Relaxed structures from a DFT study of the reaction H* + H* → H2(g) (recombinative desorption) at facing atoms of two dimer rows (Si-H and Ge-H) on otherwise clean Si(001)-2×1

They can include metastable forms and reference structures, such as a clean host or a free molecule. Learned potentials proposed many of the starting structures, and made any amorphous part.

A slab (GeH36Si111), relaxed in r2SCAN+rVV10 with the first 64 atoms held:
148
Lattice="15.3748 0 0 0 15.3748 0 0 0 25" pbc="T T F"
H 1.922 0.789 6
H 5.766 0.789 6
H 9.609 0.789 6
H 13.453 0.789 6
H 1.922 3.055 6
H 5.766 3.055 6
H 9.609 3.055 6
H 13.453 3.055 6
H 1.922 4.633 6
H 5.766 4.633 6
H 9.609 4.633 6
H 13.453 4.633 6
H 1.922 6.899 6
H 5.766 6.899 6
H 9.609 6.899 6
H 13.453 6.899 6
H 1.922 8.476 6
H 5.766 8.476 6
H 9.609 8.476 6
H 13.453 8.476 6
H 1.922 10.742 6
H 5.766 10.742 6
H 9.609 10.742 6
H 13.453 10.742 6
H 1.922 12.32 6
H 5.766 12.32 6
H 9.609 12.32 6
H 13.453 12.32 6
H 1.922 14.586 6
H 5.766 14.586 6
H 9.609 14.586 6
H 13.453 14.586 6
Si 1.922 1.922 6.968
Si 5.766 1.922 6.968
Si 9.609 1.922 6.968
Si 13.453 1.922 6.968
Si 1.922 5.766 6.968
Si 5.766 5.766 6.968
Si 9.609 5.766 6.968
Si 13.453 5.766 6.968
Si 1.922 9.609 6.968
Si 5.766 9.609 6.968
Si 9.609 9.609 6.968
Si 13.453 9.609 6.968
Si 1.922 13.453 6.968
Si 5.766 13.453 6.968
Si 9.609 13.453 6.968
Si 13.453 13.453 6.968
Si 0 1.922 8.327
Si 3.844 1.922 8.327
Si 7.687 1.922 8.327
Si 11.531 1.922 8.327
Si 0 5.766 8.327
Si 3.844 5.766 8.327
Si 7.687 5.766 8.327
Si 11.531 5.766 8.327
Si 0 9.609 8.327
Si 3.844 9.609 8.327
Si 7.687 9.609 8.327
Si 11.531 9.609 8.327
Si 0 13.453 8.327
Si 3.844 13.453 8.327
Si 7.687 13.453 8.327
Si 11.531 13.453 8.327
Si 3.859 0 9.687
Si 7.625 0 9.68
Si 11.547 0 9.69
Si 15.31 0 9.682
Si 3.896 3.843 9.685
Si 7.67 3.842 9.685
Si 11.585 3.842 9.686
Si 15.355 3.842 9.687
Si 3.871 7.687 9.678
Si 7.631 7.687 9.678
Si 11.56 7.687 9.678
Si 15.32 7.687 9.68
Si 3.896 11.532 9.685
Si 7.671 11.533 9.685
Si 11.584 11.533 9.686
Si 15.355 11.533 9.687
Si 1.888 0 10.942
Si 9.575 0 10.943
Si 1.905 7.687 10.93
Si 9.591 7.687 10.925
Si 1.942 3.848 10.955
Si 9.632 3.847 10.956
Si 1.942 11.527 10.955
Si 9.632 11.528 10.956
Si 5.741 0 11.14
Si 13.427 0 11.147
Si 5.79 3.838 11.132
Si 13.475 3.836 11.138
Si 5.748 7.687 11.136
Si 13.438 7.687 11.138
Si 5.79 11.536 11.132
Si 13.475 11.538 11.138
Si 1.925 1.919 12.274
Si 9.608 1.919 12.278
Si 1.957 5.777 12.262
Si 9.644 5.779 12.259
Si 1.957 9.597 12.262
Si 9.644 9.596 12.258
Si 1.925 13.456 12.276
Si 9.609 13.456 12.279
Si 5.773 1.921 12.548
Si 5.752 5.757 12.534
Si 13.438 5.757 12.538
Si 5.752 9.617 12.535
Si 13.438 9.617 12.538
Si 5.774 13.454 12.548
Si 13.46 1.919 12.56
Si 13.459 13.455 12.559
Si 0.115 1.802 13.82
Si 7.792 1.805 13.819
Si 3.749 2.017 13.801
Si 11.428 2.019 13.811
Si 3.731 5.686 13.791
Si 11.413 5.712 13.797
Si 0.109 5.801 13.755
Si 7.796 5.805 13.751
Si 0.108 9.572 13.755
Si 7.796 9.57 13.751
Si 3.73 9.688 13.791
Si 11.413 9.664 13.797
Si 3.749 13.357 13.802
Si 11.429 13.357 13.812
Si 0.114 13.571 13.821
Si 7.792 13.57 13.819
Si 2.865 -0.001 14.546
Si 1.047 3.81 14.535
Si 8.722 3.813 14.535
Si 1.046 11.563 14.535
Si 8.721 11.561 14.535
Si 10.529 0.001 14.551
Si 0.764 7.687 15.01
Ge 3.206 7.687 15.006
Si 8.479 7.687 15.002
Si 10.881 7.688 14.976
Si 3.262 3.848 15.23
Si 10.932 3.861 15.23
Si 3.26 11.526 15.23
Si 10.932 11.514 15.229
Si 0.642 -0.001 15.282
Si 8.302 0 15.285
H 0.181 7.686 16.381
H 7.907 7.686 16.379
H 11.385 7.688 16.382
H 3.718 7.688 16.454

A slab (GeH34Si111), relaxed in r2SCAN+rVV10 with the first 64 atoms held:
146
Lattice="15.3748 0 0 0 15.3748 0 0 0 25" pbc="T T F"
H 1.922 0.789 6
H 5.766 0.789 6
H 9.609 0.789 6
H 13.453 0.789 6
H 1.922 3.055 6
H 5.766 3.055 6
H 9.609 3.055 6
H 13.453 3.055 6
H 1.922 4.633 6
H 5.766 4.633 6
H 9.609 4.633 6
H 13.453 4.633 6
H 1.922 6.899 6
H 5.766 6.899 6
H 9.609 6.899 6
H 13.453 6.899 6
H 1.922 8.476 6
H 5.766 8.476 6
H 9.609 8.476 6
H 13.453 8.476 6
H 1.922 10.742 6
H 5.766 10.742 6
H 9.609 10.742 6
H 13.453 10.742 6
H 1.922 12.32 6
H 5.766 12.32 6
H 9.609 12.32 6
H 13.453 12.32 6
H 1.922 14.586 6
H 5.766 14.586 6
H 9.609 14.586 6
H 13.453 14.586 6
Si 1.922 1.922 6.968
Si 5.766 1.922 6.968
Si 9.609 1.922 6.968
Si 13.453 1.922 6.968
Si 1.922 5.766 6.968
Si 5.766 5.766 6.968
Si 9.609 5.766 6.968
Si 13.453 5.766 6.968
Si 1.922 9.609 6.968
Si 5.766 9.609 6.968
Si 9.609 9.609 6.968
Si 13.453 9.609 6.968
Si 1.922 13.453 6.968
Si 5.766 13.453 6.968
Si 9.609 13.453 6.968
Si 13.453 13.453 6.968
Si 0 1.922 8.327
Si 3.844 1.922 8.327
Si 7.687 1.922 8.327
Si 11.531 1.922 8.327
Si 0 5.766 8.327
Si 3.844 5.766 8.327
Si 7.687 5.766 8.327
Si 11.531 5.766 8.327
Si 0 9.609 8.327
Si 3.844 9.609 8.327
Si 7.687 9.609 8.327
Si 11.531 9.609 8.327
Si 0 13.453 8.327
Si 3.844 13.453 8.327
Si 7.687 13.453 8.327
Si 11.531 13.453 8.327
Si 3.861 0 9.687
Si 7.624 0 9.68
Si 11.546 0 9.687
Si 15.312 0 9.68
Si 3.897 3.843 9.684
Si 7.67 3.842 9.684
Si 11.581 3.842 9.685
Si 15.357 3.842 9.685
Si 3.869 7.687 9.682
Si 7.633 7.687 9.683
Si 11.557 7.687 9.679
Si 15.322 7.687 9.681
Si 3.896 11.532 9.684
Si 7.67 11.533 9.684
Si 11.581 11.532 9.685
Si 15.357 11.532 9.685
Si 1.89 0 10.939
Si 9.575 0 10.942
Si 1.903 7.688 10.94
Si 9.594 7.687 10.935
Si 1.944 3.848 10.955
Si 9.629 3.846 10.958
Si 1.943 11.528 10.956
Si 9.629 11.53 10.958
Si 5.741 0 11.143
Si 13.428 0 11.141
Si 5.789 3.835 11.131
Si 13.475 3.835 11.132
Si 5.748 7.687 11.14
Si 13.437 7.687 11.133
Si 5.789 11.54 11.131
Si 13.475 11.54 11.132
Si 1.923 1.917 12.272
Si 9.609 1.917 12.276
Si 1.961 5.776 12.272
Si 9.641 5.778 12.269
Si 1.961 9.6 12.272
Si 9.64 9.597 12.268
Si 1.924 13.458 12.272
Si 9.608 13.458 12.277
Si 5.753 5.751 12.533
Si 13.437 5.756 12.528
Si 5.753 9.623 12.533
Si 13.437 9.618 12.528
Si 5.773 1.919 12.553
Si 13.459 1.919 12.551
Si 5.773 13.455 12.552
Si 13.46 13.455 12.55
Si 0.11 1.802 13.813
Si 7.796 1.8 13.819
Si 3.744 2.017 13.803
Si 11.432 2.017 13.802
Si 3.738 5.676 13.796
Si 11.425 5.695 13.795
Si 0.095 5.796 13.759
Si 7.791 5.798 13.755
Si 0.094 9.576 13.76
Si 7.791 9.576 13.755
Si 3.738 9.7 13.796
Si 11.425 9.679 13.795
Si 3.744 13.359 13.803
Si 11.433 13.358 13.803
Si 0.11 13.571 13.812
Si 7.795 13.574 13.82
Si 2.85 0.001 14.542
Si 10.542 0 14.544
Si 1.038 3.81 14.534
Si 8.724 3.808 14.53
Si 1.038 11.563 14.533
Si 8.723 11.567 14.531
Si 10.861 7.687 14.893
Si 0.79 7.686 14.956
Ge 3.234 7.687 15.003
Si 8.478 7.687 14.995
Si 3.252 3.845 15.237
Si 10.936 3.85 15.228
Si 3.252 11.531 15.236
Si 10.935 11.524 15.228
Si 0.626 -0.001 15.279
Si 8.319 0 15.286
H 7.926 7.687 16.379
H 3.726 7.687 16.457
